Relaxed point defects in Ba4CN4 (Pnma)

Each is one defect in a periodic cell, named by the atoms that it adds and removes. Nearby atoms may have rearranged, and its site needn't be the most stable one. Unless it was free, the lattice is the bulk crystal's, which may come from another functional.

One interstitial Li atom (Ba48C12LiN48), relaxed in r2SCAN with the lattice free:
109
Lattice="0.0127 -11.9854 0.0397 -13.1863 -23.9569 -0.2348 -0.3486 -23.9205 -15.1708" pbc="T T T"
Ba -2.217 -34.874 -14.572
Ba -2.194 -30.931 -14.577
Ba -2.228 -26.99 -14.604
N -10.283 -46.907 -14.284
N -10.278 -50.878 -14.231
N -10.315 -42.899 -14.2
C -9.091 -46.911 -13.964
C -9.109 -42.913 -13.949
C -9.11 -38.909 -13.911
Ba -5.718 -40.927 -13.765
Ba -5.684 -36.929 -13.818
Ba -5.705 -32.938 -13.823
N -7.896 -46.922 -13.652
N -7.898 -42.928 -13.703
N -7.921 -38.923 -13.579
N -0.753 -24.941 -13.286
N -0.912 -32.906 -13.064
N -0.891 -28.951 -13.082
N -4.238 -38.894 -12.669
N -4.255 -34.959 -12.671
N -4.295 -30.931 -12.71
Ba -12.588 -50.935 -12.399
Ba -12.587 -46.842 -12.432
Ba -12.624 -42.904 -12.422
Ba -9.279 -36.889 -11.663
Ba -9.275 -44.88 -11.62
Ba -9.305 -40.939 -11.622
Ba -2.731 -24.934 -11.477
Ba -2.79 -32.911 -11.362
Ba -2.795 -28.931 -11.384
Ba -5.799 -30.915 -10.384
Ba -5.817 -26.909 -10.392
Ba -5.774 -34.938 -10.338
N -10.715 -46.853 -10.229
N -10.725 -38.936 -10.225
N -10.72 -42.895 -10.113
N -7.452 -28.923 -9.96
N -7.47 -36.903 -9.901
N -7.426 -32.916 -9.946
N -1.04 -26.925 -9.556
N -1.037 -22.94 -9.602
N -1.047 -18.948 -9.511
Ba -12.098 -36.889 -9.213
Ba -12.074 -44.894 -9.08
Ba -12.095 -40.92 -9.085
C -2.202 -26.918 -9.133
C -2.186 -22.948 -9.147
C -2.215 -18.911 -9.112
N -3.369 -30.864 -8.67
N -3.361 -26.917 -8.71
N -3.334 -22.953 -8.695
Ba -8.784 -38.923 -8.505
Ba -8.74 -34.862 -8.516
Ba -8.698 -30.897 -8.438
Ba -4.785 -20.962 -6.971
N -10.423 -36.887 -6.891
Ba -4.749 -28.975 -6.882
Ba -4.729 -25.012 -6.817
N -10.13 -32.923 -6.644
N -10.084 -28.876 -6.599
Ba -1.354 -14.974 -6.292
C -11.245 -40.881 -6.179
C -11.471 -36.93 -6.242
C -11.283 -32.98 -6.209
Ba -1.398 -22.967 -6.232
Ba -1.376 -18.989 -6.237
N -12.42 -40.905 -5.794
N -12.438 -33.028 -5.77
N -12.516 -36.966 -5.587
Ba -7.911 -24.793 -5.565
N -6.073 -22.875 -5.568
N -6.034 -30.853 -5.421
N -2.766 -16.973 -5.257
N -2.773 -20.978 -5.173
N -2.752 -12.991 -5.184
Ba -7.69 -32.884 -4.962
N -6.103 -26.668 -5.037
Ba -7.648 -28.803 -4.859
Ba -10.727 -30.946 -3.973
Ba -10.729 -34.979 -3.905
Ba -10.694 -26.896 -3.922
Ba -4.253 -22.962 -3.787
Ba -4.195 -18.984 -3.749
Ba -4.018 -15.032 -3.7
Li -6.644 -25.493 -3.399
N -8.705 -25.016 -3.13
Ba -0.861 -16.97 -2.927
Ba -0.903 -12.985 -2.899
Ba -0.915 -9.021 -2.929
N -9.293 -21 -2.698
N -9.263 -28.981 -2.616
N -12.676 -30.952 -2.31
N -12.594 -34.984 -2.182
N -12.591 -26.941 -2.204
N -5.596 -13.055 -1.833
N -5.651 -21.021 -1.744
Ba -7.845 -22.999 -1.615
Ba -7.842 -19.027 -1.559
N -5.671 -16.987 -1.625
Ba -7.916 -27.093 -1.454
C -4.416 -13.026 -1.466
C -4.453 -21.011 -1.44
C -4.455 -16.998 -1.412
N -3.238 -17.007 -1.205
N -3.272 -9.016 -1.171
N -3.248 -13.006 -1.088
Ba -11.341 -32.958 -0.759
Ba -11.39 -28.988 -0.746
Ba -11.687 -24.974 -0.505
